Relaxed point defects in Mg2NiN2 (R-3m)

Each is one defect in a periodic cell, named by the atoms that it adds and removes. Nearby atoms may have rearranged, and its site needn't be the most stable one. Unless it was free, the lattice is the bulk crystal's, which may come from another functional.

One Mg vacancy (Mg47N48Ni24, net moment 2 μB), relaxed in r2SCAN+rVV10:
119
Lattice="0 -4.1858 11.6258 -10.8631 10.4645 -29.0644 0 -16.7915 11.6084" pbc="T T T"
N -10.861 2.109 -21.495
N -9.042 5.252 -21.522
Mg -10.86 6.354 -21.417
Mg -10.853 0.033 -21.308
Mg -9.071 5.257 -19.366
Mg -10.86 2.11 -19.328
N -10.859 -0.003 -19.184
N -9.052 3.16 -19.169
Ni -9.05 3.168 -17.417
N -10.861 -6.31 -15.873
N -9.066 -3.199 -15.676
N -10.861 -0.008 -15.692
N -9.079 3.179 -15.667
Mg -10.86 -2.114 -15.525
Mg -9.057 1.071 -15.531
Mg -7.244 4.197 -15.505
Mg -9.059 -3.151 -13.513
Mg -10.86 0.004 -13.539
Mg -7.24 -0.016 -13.539
Mg -9.047 3.149 -13.51
N -10.861 -2.089 -13.36
N -9.049 1.051 -13.378
N -8.993 -5.215 -13.286
N -7.225 4.183 -13.341
Ni -10.849 -7.843 -11.701
Ni -9.445 -5.491 -11.67
Ni -7.257 -2.108 -11.624
Ni -9.024 1.051 -11.636
N -9.102 -5.285 -9.942
N -7.257 -2.122 -9.88
N -5.425 1.029 -9.867
Mg -9.003 -7.369 -9.687
Mg -7.29 -4.23 -9.741
Mg -5.436 -1.071 -9.71
Mg -9.051 -1.03 -9.707
Mg -7.221 2.096 -9.696
Mg -7.222 -8.421 -7.706
Mg -9.074 -5.275 -7.718
Mg -7.261 -2.118 -7.718
Mg -5.449 1.025 -7.702
N -9.047 -7.365 -7.554
N -7.276 -4.219 -7.564
N -5.442 -1.075 -7.551
N -7.242 2.093 -7.528
N -3.637 2.089 -7.528
Ni -7.288 -10.503 -5.793
Ni -9.038 -7.376 -5.797
Ni -7.268 -4.207 -5.815
Ni -5.427 -1.071 -5.803
N -5.415 -7.349 -4.062
N -7.249 -4.206 -4.069
N -3.602 -4.214 -4.067
N -5.443 -1.063 -4.055
N -7.287 -10.498 -4.043
Mg -5.473 -9.449 -3.892
Mg -7.247 -6.312 -3.902
Mg -5.43 -3.163 -3.896
Mg -3.64 0.003 -3.885
Mg -9.159 -9.506 -3.794
Mg -7.244 -10.512 -1.882
Mg -5.418 -7.344 -1.911
Mg -3.597 -4.209 -1.905
Mg -5.422 -1.066 -1.889
Mg -1.801 -1.023 -1.93
N -3.585 -6.311 -1.756
N -5.444 -9.442 -1.735
N -7.234 -6.298 -1.743
N -5.422 -3.167 -1.737
N -3.622 0 -1.717
Ni -7.231 -12.605 0.011
Ni -5.41 -9.44 0.008
Ni -3.619 -6.304 -0.007
Ni -5.403 -3.163 0.011
Ni -1.777 -3.108 0.022
N -3.611 -6.3 1.74
N -7.206 -12.601 1.758
N -3.574 -12.591 1.768
N -5.451 -9.442 1.75
N -1.791 -3.102 1.771
Mg -5.397 -11.542 1.92
Mg -3.611 -8.406 1.911
Mg -1.811 -5.208 1.907
Mg -3.617 -2.083 1.932
Mg 0 -1.964 2.01
Mg -3.614 -12.608 3.927
Mg -5.45 -9.436 3.901
Mg -1.804 -9.431 3.922
Mg -3.618 -6.296 3.899
Mg -1.822 -3.131 3.929
N -5.419 -11.535 4.077
N -3.623 -8.393 4.07
N -1.817 -5.23 4.06
N -0.005 -2.138 4.155
Ni -3.674 -14.7 5.823
Ni -1.361 -11.766 5.772
Ni -5.412 -11.533 5.82
Ni -3.641 -8.386 5.814
Ni -0.018 -8.358 5.823
Ni -1.799 -5.223 5.803
N -1.756 -11.562 7.49
N -1.825 -5.212 7.542
N -3.656 -14.694 7.569
Mg -1.865 -13.651 7.745
Mg -3.572 -10.506 7.698
Mg -1.814 -7.309 7.731
Mg -3.637 -14.7 9.732
Mg -1.791 -11.552 9.722
N 0 -4.131 9.753
N -1.821 -13.64 9.883
N -1.812 -7.305 9.895
Ni -0.03 -4.163 11.496
Ni -3.611 -16.781 11.644
Ni -1.791 -13.659 11.64
Ni -0.021 -10.472 11.63
N -1.799 -13.664 13.388
Mg -1.711 -15.784 13.634
N -1.862 -15.688 15.778
N -0.004 -18.78 19.072
Mg 0 -18.851 21.31
